Relaxed surfaces of NaCl (Fm-3m)

Miller indices refer to the conventional cell with roughly a = 5.6 Å. A slab's termination, or an adsorbate's site, needn't be the most stable one. Unless it was free, the lattice is the bulk crystal's, which may come from another functional.

A (100) slab (6 Cl and 6 Na atoms), relaxed in r2SCAN:
12
Lattice="3.9655 0 0 0 3.9655 0 0 0 28.84" pbc="T T F"
Cl 1.983 1.983 7.369
Na 0 0 7.467
Cl 0 0 10.225
Na 1.983 1.983 10.187
Na 0 0 13.022
Cl 1.983 1.983 13.013
Cl 0 0 15.827
Na 1.983 1.983 15.818
Cl 1.983 1.983 18.615
Na 0 0 18.653
Na 1.983 1.983 21.373
Cl 0 0 21.471

A (110) slab (16 Cl and 16 Na atoms), relaxed in r2SCAN:
32
Lattice="5.608 0 0 0 7.9309 0 0 0 30.6819" pbc="T T F"
Cl 2.804 0 7.44
Na 0 0 7.604
Na 2.804 1.861 9.446
Cl 0 1.97 9.413
Cl 0 5.961 9.413
Na 2.804 6.069 9.446
Na 0 3.965 11.315
Cl 2.804 3.965 11.287
Na 0 0 11.396
Cl 2.804 0 11.454
Cl 0 2.002 13.359
Na 2.804 2.01 13.365
Cl 0 5.929 13.359
Na 2.804 5.921 13.365
Na 0 0 15.328
Cl 2.804 0 15.342
Cl 2.804 3.965 15.34
Na 0 3.965 15.354
Cl 0 1.964 17.323
Na 2.804 1.956 17.317
Cl 0 5.967 17.323
Na 2.804 5.975 17.317
Cl 2.804 3.965 19.228
Na 0 3.965 19.286
Na 0 0 19.367
Cl 2.804 0 19.395
Na 2.804 2.104 21.235
Na 2.804 5.827 21.235
Cl 0 1.995 21.269
Cl 0 5.936 21.269
Na 0 3.965 23.078
Cl 2.804 3.965 23.241

A (210) slab (12 Cl and 12 Na atoms), relaxed in r2SCAN:
24
Lattice="5.608 0 0 -2.804 6.27 0 0 0 28.6139" pbc="T T F"
Cl 2.804 0.128 7.378
Na 0 0.174 7.534
Cl 0 2.546 8.714
Na 2.804 2.44 8.778
Na 0 5.048 9.825
Cl 2.804 5.004 9.858
Cl 2.804 1.233 11.222
Na 0 1.264 11.189
Cl 0 3.781 12.406
Na 2.804 3.771 12.419
Na 0 6.255 13.707
Cl 2.804 6.264 13.681
Na 0 2.523 14.907
Cl 2.804 2.513 14.933
Cl 0 4.997 16.208
Na 2.804 5.007 16.194
Na 2.804 1.244 17.425
Cl 0 1.275 17.392
Na 0 3.73 18.789
Cl 2.804 3.774 18.756
Na 0 0.068 19.836
Cl 0 6.232 19.899
Na 2.804 2.334 21.08
Cl 0 2.38 21.235
